Relaxed crystal structures

Ti3NiB2 (Pmmm), relaxed in PBE:
{"group": "Pmmm", "cell": {"a": 3.208, "b": 3.035, "c": 14.377}, "sites": [["Ti", "1a", 0, 0, 0], ["B", "2t", 0.5, 0.5, 0.0617], ["B", "2s", 0.5, 0, 0.1251], ["Ti", "2r", 0, 0.5, 0.1793], ["Ti", "2s", 0.5, 0, 0.3], ["Ni", "2r", 0, 0.5, 0.4027], ["Ti", "1d", 0.5, 0, 0.5]]}

Ti3GaB2 (Pmmm), relaxed in PBE:
{"group": "Pmmm", "cell": {"a": 3.273, "b": 3.047, "c": 14.901}, "sites": [["Ti", "1a", 0, 0, 0], ["B", "2t", 0.5, 0.5, 0.0595], ["B", "2s", 0.5, 0, 0.1205], ["Ti", "2r", 0, 0.5, 0.1733], ["Ti", "2s", 0.5, 0, 0.2858], ["Ga", "2r", 0, 0.5, 0.3897], ["Ti", "1d", 0.5, 0, 0.5]]}

Ti3GaB2 (Pmmm), relaxed in r2SCAN:
{"group": "Pmmm", "cell": {"a": 3.283, "b": 3.051, "c": 14.66}, "sites": [["Ti", "1a", 0, 0, 0], ["B", "2t", 0.5, 0.5, 0.0602], ["B", "2s", 0.5, 0, 0.1221], ["Ti", "2r", 0, 0.5, 0.1756], ["Ti", "2s", 0.5, 0, 0.2899], ["Ga", "2r", 0, 0.5, 0.391], ["Ti", "1d", 0.5, 0, 0.5]]}

Ti3GaB2 (Pmm2), relaxed in r2SCAN:
{"group": "Pmm2", "cell": {"a": 3.277, "b": 3.048, "c": 14.7}, "sites": [["Ti", "1a", 0, 0, 0], ["B", "1d", 0.5, 0.5, 0.0606], ["B", "1d", 0.5, 0.5, 0.9401], ["B", "1c", 0.5, 0, 0.1225], ["B", "1c", 0.5, 0, 0.8806], ["Ti", "1b", 0, 0.5, 0.1737], ["Ti", "1b", 0, 0.5, 0.8287], ["Ti", "1c", 0.5, 0, 0.2895], ["Ga", "1b", 0, 0.5, 0.3962], ["Ti", "1c", 0.5, 0, 0.5035], ["Ti", "1b", 0, 0.5, 0.6148], ["Ga", "1c", 0.5, 0, 0.7196]]}

Ti3NiB2 (Amm2), relaxed in PBE:
{"group": "Amm2", "cell": {"a": 3.03, "b": 3.238, "c": 14.251}, "sites": [["Ti", "2a", 0, 0, 0], ["B", "2b", 0.5, 0, 0.5535], ["B", "2a", 0, 0, 0.6198], ["Ti", "2b", 0.5, 0, 0.1713], ["Ni", "2a", 0, 0, 0.7805], ["Ti", "2b", 0.5, 0, 0.3785]]}

Hf3NiB2 (Amm2), relaxed in PBE:
{"group": "Amm2", "cell": {"a": 3.176, "b": 3.431, "c": 15.524}, "sites": [["Hf", "2a", 0, 0, 0], ["B", "2b", 0.5, 0, 0.557], ["B", "2a", 0, 0, 0.6162], ["Hf", "2b", 0.5, 0, 0.1713], ["Ni", "2a", 0, 0, 0.7751], ["Hf", "2b", 0.5, 0, 0.3718]]}

Ti3NiB2 (Amm2), relaxed in r2SCAN:
{"group": "Amm2", "cell": {"a": 3.021, "b": 3.228, "c": 14.172}, "sites": [["Ti", "2a", 0, 0, 0], ["B", "2b", 0.5, 0, 0.5536], ["B", "2a", 0, 0, 0.6206], ["Ti", "2b", 0.5, 0, 0.1719], ["Ni", "2a", 0, 0, 0.7806], ["Ti", "2b", 0.5, 0, 0.3781]]}

Ti3GaB2 (P2/m), relaxed in PBE:
{"group": "P2/m", "cell": {"a": 5.109, "b": 3.004, "c": 10.277, "beta": 101.89}, "sites": [["Ti", "2m", 0.066, 0, 0.159], ["Ti", "2n", 0.5655, 0.5, 0.1579], ["Ti", "2n", 0.2785, 0.5, 0.3909], ["Ga", "2m", 0.7913, 0, 0.3814], ["B", "2m", 0.3332, 0, 0], ["B", "2n", 0.8331, 0.5, 0.0016]]}

Ti3CoB2 (Pmm2), relaxed in r2SCAN:
{"group": "Pmm2", "cell": {"a": 3.028, "b": 3.194, "c": 14.331}, "sites": [["Ti", "1a", 0, 0, 0], ["B", "1d", 0.5, 0.5, 0.0541], ["B", "1b", 0, 0.5, 0.1212], ["Ti", "1c", 0.5, 0, 0.1739], ["Ti", "1b", 0, 0.5, 0.2989], ["B", "1c", 0.5, 0, 0.3508], ["B", "1a", 0, 0, 0.4169], ["Ti", "1d", 0.5, 0.5, 0.4713], ["Co", "1a", 0, 0, 0.5775], ["Ti", "1d", 0.5, 0.5, 0.6748], ["Co", "1a", 0, 0, 0.7768], ["Ti", "1d", 0.5, 0.5, 0.8769]]}

Ti3AlB2 (Pmmm), relaxed in r2SCAN:
{"group": "Pmmm", "cell": {"a": 3.232, "b": 3.045, "c": 15.16}, "sites": [["Ti", "1a", 0, 0, 0], ["B", "2t", 0.5, 0.5, 0.0583], ["B", "2s", 0.5, 0, 0.1182], ["Ti", "2r", 0, 0.5, 0.1709], ["Ti", "2s", 0.5, 0, 0.2816], ["Al", "2r", 0, 0.5, 0.3902], ["Ti", "1d", 0.5, 0, 0.5]]}
